Relaxed structures: P-6m2 NbN(10-10) on P6/mmm TiB2(10-11)

3 cells of NbN(10-10) on 2 of TiB2(10-11), with [1-210] along [1-210]; the film is strained by +2.7% and −3.7% in the plane and +0.1% along its normal. The learned potential PET-MAD placed the film on the substrate, for up to three pairs of terminations. DFT then relaxed up to 6 Å on each side of the interface, with the rest of the substrate held and the rest of the film rigid, and the same atoms of each slab alone.

The interface (24 B, 15 N, 15 Nb and 12 Ti atoms), relaxed in r2SCAN+rVV10:
66
Lattice="3.0264 0 0 0 8.302 0 0 0 38.4" pbc="T T F"
B 0.002 1.766 7.536
B 1.515 5.918 7.536
Ti 1.514 0.076 7.839
Ti 0.001 4.227 7.839
B 1.515 2.393 7.998
B 0.002 6.544 7.998
B 1.514 3.48 9.477
B 0.001 7.631 9.477
Ti 0 1.687 9.842
Ti 1.514 5.838 9.842
B 3.026 4.04 10.147
B 1.513 8.191 10.147
B 1.513 0.982 11.521
B 0 5.133 11.521
Ti 1.513 3.337 11.844
Ti 0 7.488 11.844
B 0 1.538 12.183
B 1.513 5.689 12.183
B 0 2.641 13.538
B 1.513 6.792 13.538
Ti 1.513 0.823 13.867
Ti 0 5.002 13.884
B 1.513 3.215 14.195
B 0 7.329 14.228
B 0 0.127 15.584
B 1.513 4.308 15.581
Ti 0 2.494 15.834
Ti 1.513 6.644 16.022
B 1.513 0.699 16.21
B 0 4.851 16.284
B 1.513 1.855 17.466
B 0 5.887 17.731
Ti 0 0.167 17.971
Ti 1.513 4.034 17.972
B 0 2.369 18.05
B 1.513 6.369 18.495
N 1.513 0.686 19.851
N 1.513 3.664 19.996
N 1.513 6.389 20.008
Nb 0 2.206 20.519
Nb 0 4.971 20.686
Nb 0 7.743 20.742
N 0 0.834 22.361
N 0 3.589 22.355
N 0 6.346 22.403
Nb 1.513 2.207 23.179
Nb 1.513 4.966 23.225
Nb 1.513 7.742 23.238
N 1.514 0.82 24.926
N 1.514 3.588 24.926
N 1.514 6.355 24.926
Nb 3.025 2.204 25.769
Nb 3.025 4.972 25.769
Nb 3.025 7.739 25.769
N 3.024 0.821 27.483
N 3.024 3.588 27.483
N 3.024 6.356 27.483
Nb 1.511 2.205 28.334
Nb 1.511 4.972 28.334
Nb 1.511 7.74 28.334
N 1.511 0.82 30.037
N 1.511 3.587 30.037
N 1.511 6.355 30.037
Nb 3.024 2.208 30.861
Nb 3.024 4.975 30.861
Nb 3.024 7.742 30.861

The strained slab of P-6m2 NbN(10-10) alone (15 N and 15 Nb atoms), relaxed in r2SCAN+rVV10:
30
Lattice="3.0264 0 0 0 8.302 0 0 0 24" pbc="T T F"
N 1.514 0.82 6.598
N 1.514 3.588 6.598
N 1.514 6.355 6.598
Nb 0 2.204 7.195
Nb 0 4.971 7.195
Nb 0 7.739 7.195
N 0.001 0.82 8.956
N 0.001 3.588 8.956
N 0.001 6.355 8.956
Nb 1.514 2.204 9.788
Nb 1.514 4.971 9.788
Nb 1.514 7.739 9.788
N 1.515 0.82 11.505
N 1.515 3.587 11.505
N 1.515 6.355 11.505
Nb 3.025 2.204 12.349
Nb 3.025 4.971 12.349
Nb 3.025 7.739 12.349
N 3.025 0.821 14.063
N 3.025 3.588 14.063
N 3.025 6.356 14.063
Nb 1.512 2.205 14.913
Nb 1.512 4.972 14.913
Nb 1.512 7.739 14.913
N 1.512 0.82 16.616
N 1.512 3.587 16.616
N 1.512 6.355 16.616
Nb 3.025 2.208 17.44
Nb 3.025 4.975 17.44
Nb 3.025 7.742 17.44
